Relaxed structures from a DFT study of the Σ21 (541)[-111] symmetric tilt grain boundary in diamond-cubic Si

They can include metastable forms and reference structures, such as a clean host or a free molecule. Learned potentials proposed many of the starting structures, and made any amorphous part.

One form of the boundary (Si144), relaxed in r2SCAN:
144
Lattice="9.4297 0 0 0 10.1852 0 0 0 30.2909" pbc="T T T"
Si 9.058 2.716 0.278
Si 6.704 2.77 0.358
Si 3.553 4.955 0.636
Si 5.905 4.98 0.647
Si 2.773 7.168 0.917
Si 0.418 7.139 0.97
Si 6.712 9.346 1.532
Si 9.073 9.309 1.497
Si 3.568 1.319 1.84
Si 5.923 1.319 2.045
Si 2.76 3.472 2.304
Si 0.405 3.428 2.383
Si 9.037 5.634 2.585
Si 6.686 5.72 2.735
Si 3.564 7.913 3.001
Si 5.906 7.913 3.217
Si 2.809 10.087 3.544
Si 0.446 10.04 3.611
Si 9.063 2.002 4.145
Si 6.7 2.05 4.185
Si 3.534 4.198 4.394
Si 5.891 4.254 4.403
Si 0.391 6.362 4.626
Si 2.753 6.399 4.572
Si 9.003 8.512 5.171
Si 6.688 8.697 5.35
Si 3.587 0.673 5.661
Si 5.949 0.681 6
Si 2.771 2.818 6.189
Si 0.42 2.704 6.294
Si 9.062 4.922 6.31
Si 6.73 5.03 6.434
Si 3.707 7.154 6.531
Si 5.983 7.185 6.985
Si 2.754 9.196 7.033
Si 0.5 8.462 7.292
Si 0.481 6.196 8.034
Si 3.592 3.735 8.226
Si 5.936 3.781 8.237
Si 2.763 5.9 8.199
Si 6.677 1.554 8.252
Si 9.051 1.741 8.399
Si 0.357 9.805 9.165
Si 2.683 9.53 9.323
Si 5.822 7.352 9.408
Si 3.494 7.379 9.821
Si 6.645 5.216 9.969
Si 8.999 5.357 10.011
Si 0.352 3.131 10.2
Si 2.721 3.011 10.29
Si 5.932 0.862 10.49
Si 3.597 0.888 10.774
Si 6.629 8.862 11.05
Si 8.959 8.927 11.18
Si 0.361 6.765 11.693
Si 2.707 6.638 11.839
Si 3.5 4.44 12.03
Si 5.857 4.478 12.031
Si 6.676 2.284 12.265
Si 9.028 2.359 12.317
Si 0.379 0.192 12.823
Si 2.748 0.129 12.862
Si 5.858 8.136 13.197
Si 3.516 8.151 13.415
Si 6.645 5.962 13.687
Si 8.998 5.997 13.758
Si 0.371 3.789 14.033
Si 2.725 3.732 14.123
Si 5.869 1.563 14.383
Si 3.511 1.561 14.562
Si 6.66 9.591 14.875
Si 9.021 9.636 14.93
Si 0.371 7.469 15.424
Si 2.726 7.416 15.504
Si 3.524 5.206 15.793
Si 5.876 5.23 15.782
Si 6.656 3.017 16.062
Si 9.012 3.046 16.116
Si 0.357 0.876 16.642
Si 2.718 0.839 16.677
Si 5.861 8.866 16.985
Si 3.506 8.866 17.19
Si 6.669 6.714 17.449
Si 9.025 6.757 17.529
Si 0.393 4.551 17.731
Si 2.744 4.465 17.881
Si 5.865 2.272 18.146
Si 3.524 2.273 18.363
Si 6.621 0.098 18.689
Si 8.984 0.145 18.756
Si 2.73 8.135 19.33
Si 0.367 8.183 19.291
Si 3.539 5.931 19.548
Si 5.896 5.988 19.54
Si 6.677 3.786 19.718
Si 9.039 3.823 19.771
Si 0.426 1.674 20.316
Si 2.742 1.489 20.495
Si 5.843 9.512 20.806
Si 3.481 9.504 21.146
Si 6.658 7.368 21.334
Si 9.01 7.481 21.44
Si 0.367 5.263 21.455
Si 2.7 5.156 21.58
Si 5.723 3.032 21.676
Si 3.446 3 22.131
Si 6.676 0.989 22.179
Si 8.93 1.724 22.438
Si 8.949 3.989 23.179
Si 6.667 4.285 23.345
Si 3.493 6.404 23.382
Si 5.838 6.45 23.371
Si 2.753 8.631 23.398
Si 0.378 8.444 23.545
Si 9.073 0.38 24.311
Si 6.747 0.655 24.469
Si 3.607 2.833 24.553
Si 5.935 2.807 24.966
Si 2.785 4.969 25.115
Si 0.431 4.828 25.156
Si 9.078 7.054 25.345
Si 6.709 7.174 25.435
Si 3.497 9.323 25.636
Si 5.832 9.298 25.92
Si 2.801 1.323 26.196
Si 0.471 1.258 26.325
Si 9.069 3.42 26.839
Si 6.723 3.547 26.985
Si 3.572 5.708 27.176
Si 5.93 5.746 27.175
Si 2.753 7.901 27.411
Si 0.402 7.826 27.463
Si 9.05 9.993 27.969
Si 6.682 10.056 28.008
Si 3.572 2.049 28.343
Si 5.913 2.034 28.561
Si 2.784 4.223 28.833
Si 0.432 4.188 28.904
Si 9.058 6.397 29.178
Si 6.704 6.453 29.268
Si 3.561 8.622 29.529
Si 5.919 8.624 29.708
Si 2.769 0.594 30.021
Si 0.409 0.549 30.076

The cleaved cell (Si144), relaxed in r2SCAN:
144
Lattice="9.4297 0 0 0 10.1852 0 0 0 43.2909" pbc="T T F"
Si 6.993 4.866 7.006
Si 2.997 2.125 7.146
Si 9.18 4.429 7.47
Si 9.045 8.28 7.627
Si 0.789 2.363 7.731
Si 6.941 7.164 7.712
Si 4.795 7.998 7.677
Si 4.267 0.191 8.14
Si 0.706 6.328 8.244
Si 3.059 6.256 8.387
Si 3.58 3.894 8.7
Si 5.909 3.751 8.774
Si 6.291 1.432 9.117
Si 8.74 1.34 9.164
Si 0.316 9.47 9.578
Si 2.727 9.611 9.804
Si 5.819 7.411 10.046
Si 9.08 5.267 10.303
Si 3.486 7.433 10.345
Si 6.691 5.217 10.451
Si 0.282 3.016 10.724
Si 2.686 3.125 10.81
Si 5.789 0.878 11.336
Si 3.431 0.94 11.43
Si 9.026 8.824 11.729
Si 6.666 8.887 11.687
Si 0.326 6.629 12.168
Si 2.661 6.653 12.357
Si 3.49 4.477 12.598
Si 5.865 4.523 12.569
Si 9.004 2.321 12.904
Si 6.646 2.335 12.954
Si 0.329 0.137 13.403
Si 2.671 0.166 13.51
Si 5.851 8.135 13.795
Si 3.491 8.172 13.94
Si 8.974 5.94 14.281
Si 6.624 5.959 14.271
Si 0.359 3.752 14.615
Si 2.716 3.757 14.7
Si 5.842 1.586 15.039
Si 3.484 1.59 15.182
Si 6.62 9.596 15.481
Si 8.974 9.61 15.512
Si 0.348 7.439 15.951
Si 2.706 7.426 16.045
Si 3.502 5.221 16.376
Si 5.855 5.228 16.369
Si 6.638 3.026 16.697
Si 8.995 3.028 16.705
Si 0.328 0.855 17.224
Si 2.687 0.849 17.281
Si 5.827 8.865 17.582
Si 3.472 8.867 17.759
Si 6.649 6.715 18.029
Si 9.007 6.745 18.079
Si 0.373 4.542 18.313
Si 2.722 4.473 18.465
Si 5.84 2.273 18.764
Si 3.497 2.28 18.964
Si 6.591 0.094 19.286
Si 8.955 0.135 19.341
Si 2.701 8.136 19.907
Si 0.34 8.171 19.86
Si 3.518 5.936 20.133
Si 5.876 5.989 20.123
Si 6.654 3.789 20.321
Si 9.016 3.817 20.355
Si 0.398 1.665 20.903
Si 2.714 1.49 21.09
Si 5.814 9.509 21.399
Si 3.451 9.502 21.734
Si 6.634 7.366 21.92
Si 0.345 5.26 22.034
Si 8.985 7.476 22.019
Si 2.677 5.158 22.165
Si 5.694 3.032 22.27
Si 3.418 3.002 22.722
Si 6.647 0.989 22.768
Si 8.902 1.719 23.026
Si 8.924 3.987 23.757
Si 6.643 4.285 23.931
Si 3.469 6.403 23.971
Si 5.813 6.448 23.956
Si 2.724 8.628 24
Si 0.35 8.44 24.136
Si 9.041 0.375 24.903
Si 6.715 0.653 25.056
Si 3.579 2.829 25.142
Si 5.908 2.807 25.547
Si 0.408 4.827 25.731
Si 2.762 4.966 25.702
Si 9.054 7.049 25.941
Si 6.685 7.172 26.019
Si 3.463 9.314 26.254
Si 5.8 9.29 26.501
Si 2.768 1.323 26.788
Si 0.438 1.252 26.921
Si 9.044 3.424 27.411
Si 6.698 3.55 27.559
Si 3.551 5.701 27.765
Si 5.908 5.746 27.76
Si 2.726 7.882 28.042
Si 0.377 7.819 28.069
Si 6.643 10.045 28.585
Si 9.011 9.981 28.565
Si 3.535 2.044 28.934
Si 5.879 2.026 29.114
Si 2.764 4.23 29.429
Si 0.411 4.193 29.47
Si 9.045 6.398 29.8
Si 6.692 6.466 29.852
Si 3.516 8.583 30.187
Si 5.873 8.627 30.295
Si 2.73 0.568 30.597
Si 0.364 0.541 30.673
Si 9.039 2.725 31.116
Si 6.682 2.753 31.184
Si 3.544 4.971 31.528
Si 5.892 4.962 31.486
Si 0.389 7.16 31.911
Si 2.748 7.171 31.955
Si 6.629 9.324 32.422
Si 8.999 9.32 32.428
Si 3.529 1.259 32.698
Si 5.887 1.341 32.895
Si 2.758 3.435 33.112
Si 0.407 3.41 33.205
Si 9.016 5.577 33.499
Si 6.668 5.746 33.587
Si 5.834 7.877 34.126
Si 3.427 7.814 34.168
Si 0.426 0.13 34.48
Si 2.763 10.128 34.51
Si 5.706 4.013 34.77
Si 7.017 2.152 34.953
Si 9.324 2.297 35.195
Si 0.671 6.705 35.192
Si 3.497 3.804 35.338
Si 8.737 8.611 35.518
Si 5.646 0.58 35.882
Si 2.81 6.22 35.953
Si 3.524 1.417 36.263
Si 6.52 8.569 36.285

The cleaved cell (Si144), relaxed in r2SCAN:
144
Lattice="9.4297 0 0 0 10.1852 0 0 0 43.2909" pbc="T T F"
Si 5.752 7.589 6.571
Si 1.86 9.439 6.807
Si 8.996 5.512 6.989
Si 3.51 7.923 7.352
Si 6.737 5.783 7.631
Si 2.59 3.016 7.818
Si 3.297 0.744 8.033
Si 0.363 3.589 8.024
Si 5.691 0.766 8.065
Si 6.843 8.891 8.264
Si 9.327 8.91 8.369
Si 0.358 6.668 8.938
Si 2.686 6.604 9.037
Si 5.856 4.477 9.324
Si 3.528 4.465 9.384
Si 6.562 2.266 9.657
Si 8.921 2.257 9.708
Si 0.389 0.128 10.187
Si 2.733 0.154 10.25
Si 5.981 8.19 10.445
Si 3.588 8.16 10.61
Si 6.667 5.987 10.992
Si 9.013 5.97 11.036
Si 0.347 3.765 11.374
Si 2.706 3.745 11.464
Si 5.852 1.585 11.794
Si 3.507 1.588 11.926
Si 6.653 9.599 12.214
Si 9.005 9.614 12.277
Si 2.768 7.428 12.743
Si 0.401 7.452 12.704
Si 3.526 5.219 13.119
Si 5.882 5.238 13.092
Si 6.665 3.037 13.434
Si 9.017 3.032 13.473
Si 2.713 0.845 14.024
Si 0.357 0.858 13.981
Si 5.863 8.871 14.316
Si 3.51 8.863 14.481
Si 6.687 6.721 14.758
Si 9.05 6.753 14.825
Si 0.409 4.551 15.066
Si 2.757 4.476 15.214
Si 5.87 2.279 15.501
Si 3.529 2.279 15.703
Si 6.624 0.099 16.023
Si 8.986 0.138 16.092
Si 2.735 8.136 16.636
Si 0.374 8.174 16.607
Si 3.556 5.939 16.878
Si 5.915 5.994 16.857
Si 6.687 3.794 17.06
Si 9.05 3.821 17.104
Si 0.433 1.669 17.647
Si 2.748 1.494 17.832
Si 5.848 9.513 18.136
Si 3.486 9.504 18.466
Si 6.671 7.37 18.66
Si 0.382 5.264 18.781
Si 9.022 7.479 18.764
Si 2.715 5.162 18.91
Si 5.728 3.036 19.011
Si 6.681 0.993 19.505
Si 3.452 3.005 19.468
Si 8.936 1.724 19.766
Si 8.963 3.99 20.503
Si 6.681 4.288 20.671
Si 3.508 6.406 20.717
Si 5.852 6.451 20.7
Si 2.76 8.63 20.736
Si 0.387 8.442 20.876
Si 9.079 0.378 21.636
Si 6.753 0.653 21.792
Si 3.617 2.838 21.89
Si 5.947 2.807 22.285
Si 0.445 4.833 22.478
Si 2.799 4.976 22.453
Si 9.092 7.056 22.684
Si 6.722 7.172 22.767
Si 3.501 9.319 22.99
Si 5.838 9.293 23.239
Si 2.807 1.325 23.53
Si 0.478 1.256 23.65
Si 9.082 3.423 24.152
Si 6.737 3.548 24.295
Si 3.587 5.714 24.519
Si 5.945 5.743 24.51
Si 0.411 7.824 24.811
Si 2.761 7.903 24.789
Si 6.687 10.048 25.32
Si 9.057 9.994 25.296
Si 3.578 2.048 25.678
Si 5.921 2.028 25.85
Si 0.451 4.196 26.209
Si 2.803 4.227 26.172
Si 9.075 6.394 26.534
Si 6.72 6.444 26.61
Si 3.559 8.619 26.933
Si 5.919 8.614 27.015
Si 0.413 0.553 27.402
Si 2.771 0.61 27.374
Si 9.074 2.732 27.859
Si 6.719 2.763 27.918
Si 3.575 4.958 28.272
Si 5.929 4.955 28.277
Si 0.427 7.132 28.633
Si 2.781 7.15 28.638
Si 6.705 9.329 29.112
Si 9.066 9.304 29.104
Si 3.563 1.345 29.489
Si 5.918 1.314 29.573
Si 0.428 3.466 29.944
Si 2.783 3.523 29.969
Si 9.081 5.656 30.298
Si 6.723 5.682 30.375
Si 3.552 7.87 30.769
Si 5.908 7.857 30.766
Si 0.438 10.047 31.202
Si 2.789 10.067 31.156
Si 9.056 2.037 31.637
Si 6.695 2.038 31.672
Si 5.9 4.224 32.061
Si 3.548 4.268 32.088
Si 0.423 6.348 32.399
Si 2.79 6.474 32.545
Si 9.075 8.532 32.823
Si 6.737 8.594 32.84
Si 5.903 0.548 33.328
Si 3.535 0.612 33.263
Si 0.434 2.715 33.745
Si 2.804 2.789 33.763
Si 9.083 4.941 34.155
Si 6.739 5 34.165
Si 5.974 7.181 34.512
Si 3.667 7.351 34.691
Si 0.43 8.592 35.035
Si 2.665 9.455 34.966
Si 9.153 1.045 35.3
Si 6.77 1.32 35.385
Si 5.602 3.365 35.351
Si 2.532 5.596 35.619
Si 0.384 6.295 35.94
Si 3.361 3.398 36.013
Si 1.191 10.112 36.72
